Relaxed structures: Pnma CaTiO3(001) on Amm2 KNbO3(010)

1 cell of CaTiO3(001) on 2 of KNbO3(010), with [100] along [001]; the film is strained by +4.7% and +4.1% in the plane and −2.7% along its normal. The learned potential PET-MAD placed the film on the substrate, for up to three pairs of terminations. DFT then relaxed up to 6 Å on each side of the interface, with the rest of the substrate held and the rest of the film rigid, and the same atoms of each slab alone.

The interface (14 Ca, 14 K, 14 Nb, 84 O and 14 Ti atoms), relaxed in r2SCAN+rVV10:
140
Lattice="0 5.7014 0 -7.9309 0 0 0 0 51.2" pbc="T T F"
O -5.947 1.568 6.826
O -1.982 1.568 6.826
K -7.929 0.03 7.792
K -3.964 0.03 7.792
O -3.966 3.104 8.082
O 0 3.104 8.082
Nb -5.949 2.7 8.181
Nb -1.983 2.7 8.181
O -5.948 4.515 9.411
O -1.983 4.515 9.411
O -5.949 1.567 9.614
O -1.984 1.567 9.614
Nb -5.934 5.601 10.928
Nb -1.968 5.601 10.928
O -3.967 0.091 10.952
O -0.002 0.091 10.952
K -7.928 2.858 10.977
K -3.962 2.858 10.977
O -5.948 4.355 12.344
O -1.983 4.355 12.344
O -5.948 1.504 12.369
O -1.983 1.504 12.369
Nb -5.948 2.756 13.777
Nb -1.983 2.756 13.777
O -3.965 2.938 13.777
O 0 2.938 13.777
K -3.965 5.684 13.777
K 0 5.684 13.777
O -5.948 1.504 15.185
O -1.983 1.504 15.185
O -5.948 4.355 15.211
O -1.983 4.355 15.211
O -3.965 0.087 16.619
O 0 0.087 16.619
K -3.965 2.833 16.619
K 0 2.833 16.619
Nb -5.948 5.606 16.619
Nb -1.983 5.606 16.619
O -5.948 4.355 18.027
O -1.983 4.355 18.027
O -5.948 1.504 18.052
O -1.983 1.504 18.052
Nb -5.948 2.756 19.46
Nb -1.983 2.756 19.46
O -3.965 2.938 19.46
O 0 2.938 19.46
K -3.965 5.684 19.46
K 0 5.684 19.46
O -5.959 1.489 20.857
O -1.978 1.492 20.86
O -5.962 4.348 20.908
O -1.976 4.352 20.904
O -3.974 0.068 22.271
O -0.009 0.071 22.342
K -7.916 2.832 22.293
K -3.95 2.842 22.281
Nb -5.896 5.619 22.31
Nb -1.942 5.619 22.31
O -5.896 1.534 23.677
O -2.046 1.529 23.685
O -5.908 4.36 23.746
O -2.034 4.358 23.733
Nb -5.926 2.759 25.143
Nb -1.935 2.76 25.144
O -0.008 2.912 25.08
K -7.922 5.616 25.129
K -3.934 5.689 25.113
O -3.978 2.89 25.366
O -6.134 1.362 26.408
O -1.843 1.391 26.434
O -6.097 4.131 26.703
O -1.882 4.177 26.681
O -4.024 5.639 27.723
Ca -7.831 2.566 27.79
Ca -3.911 3.09 27.881
Ti -5.829 5.654 27.881
Ti -1.903 5.657 27.915
O -0.075 0.142 28.203
O -5.71 1.732 28.946
O -2.337 1.688 28.973
O -5.755 4.546 29.418
O -2.274 4.519 29.378
O -0.067 2.963 30.084
Ca -3.91 0.321 30.341
Ti -5.862 2.842 30.499
Ti -1.879 2.826 30.456
Ca -7.891 5.364 30.562
O -4.042 2.745 30.852
O -6.3 1.193 31.544
O -1.696 1.181 31.53
O -6.31 4.044 31.999
O -1.706 4.029 31.989
O -4.018 5.564 32.662
Ti -5.861 0.026 33.034
Ca -7.907 2.543 32.972
Ti -1.912 0.032 33.091
Ca -3.938 3.16 33.14
O -0.054 0.118 33.425
O -5.659 1.634 34.129
O -2.334 1.615 34.123
O -5.667 4.491 34.579
O -2.325 4.474 34.561
O -0.035 2.967 35.274
Ca -3.932 0.308 35.579
Ti -5.9 2.871 35.687
Ti -1.931 2.868 35.673
Ca -7.909 5.392 35.746
O -4.001 2.712 36.033
O -6.288 1.175 36.736
O -1.703 1.177 36.731
O -6.298 4.033 37.177
O -1.703 4.019 37.175
O -4.018 5.564 37.879
Ca -7.907 2.543 38.188
Ti -5.861 0.026 38.25
Ti -1.912 0.032 38.308
Ca -3.938 3.16 38.357
O -0.054 0.118 38.642
O -5.659 1.634 39.346
O -2.334 1.615 39.34
O -5.665 4.49 39.817
O -2.324 4.476 39.804
O -0.054 2.973 40.524
Ca -3.946 0.322 40.776
Ti -5.852 2.924 40.916
Ti -1.91 2.921 40.885
Ca -7.88 5.394 40.967
O -4.005 2.703 41.222
O -6.158 1.066 41.812
O -1.773 1.057 41.793
O -1.774 3.835 42.498
O -6.187 3.853 42.495
O -3.97 5.441 43.283
Ti -5.936 0.234 43.399
Ti -1.952 0.231 43.391
Ca -3.937 3.023 43.5
Ca -7.915 2.634 43.568
O -0.004 5.683 43.614
O -5.809 1.681 44.365
O -2.1 1.68 44.357

The strained slab of Pnma CaTiO3(001) alone (14 Ca, 42 O and 14 Ti atoms), relaxed in r2SCAN+rVV10:
70
Lattice="0 5.7014 0 -7.9309 0 0 0 0 30.72" pbc="T T F"
O -6.09 4.093 6.672
O -1.838 4.087 6.662
O -3.971 0.031 7.465
Ca -7.909 2.715 7.55
Ca -3.956 3.144 7.511
Ti -5.935 5.521 7.661
Ti -1.974 5.516 7.652
O -0.006 0.289 7.779
O -5.749 1.903 8.52
O -2.217 1.888 8.523
O -5.746 4.665 9.244
O -2.191 4.659 9.23
O -0.038 3.02 9.82
Ca -3.921 0.368 10.033
Ti -1.886 2.821 10.136
Ti -5.883 2.825 10.166
Ca -7.917 5.384 10.282
O -4.02 2.745 10.496
O -6.281 1.214 11.198
O -1.704 1.205 11.186
O -1.701 4.045 11.711
O -6.294 4.056 11.71
O -4.016 5.568 12.343
Ti -5.859 0.03 12.714
Ca -7.905 2.547 12.652
Ti -1.91 0.036 12.771
Ca -3.936 3.164 12.821
O -0.052 0.122 13.106
O -5.657 1.638 13.809
O -2.332 1.619 13.803
O -2.324 4.478 14.242
O -5.665 4.496 14.259
O -0.033 2.971 14.955
Ca -3.93 0.312 15.259
Ti -5.898 2.876 15.368
Ti -1.929 2.872 15.354
Ca -7.907 5.396 15.427
O -3.999 2.716 15.714
O -6.286 1.179 16.417
O -1.701 1.181 16.412
O -6.296 4.037 16.857
O -1.701 4.023 16.855
O -4.016 5.568 17.559
Ti -5.859 0.03 17.931
Ca -7.905 2.547 17.869
Ti -1.91 0.036 17.988
Ca -3.936 3.164 18.037
O -0.052 0.122 18.322
O -5.657 1.638 19.026
O -2.332 1.619 19.02
O -5.663 4.495 19.497
O -2.322 4.48 19.485
O -0.052 2.977 20.204
Ca -3.944 0.326 20.457
Ti -5.85 2.928 20.597
Ti -1.908 2.925 20.565
Ca -7.878 5.398 20.648
O -4.003 2.707 20.903
O -6.156 1.07 21.492
O -1.771 1.061 21.474
O -1.772 3.839 22.179
O -6.185 3.857 22.175
O -3.968 5.445 22.964
Ti -5.934 0.238 23.08
Ti -1.95 0.235 23.072
Ca -7.913 2.639 23.248
Ca -3.935 3.027 23.18
O -0.003 5.687 23.294
O -5.808 1.685 24.046
O -2.099 1.684 24.037
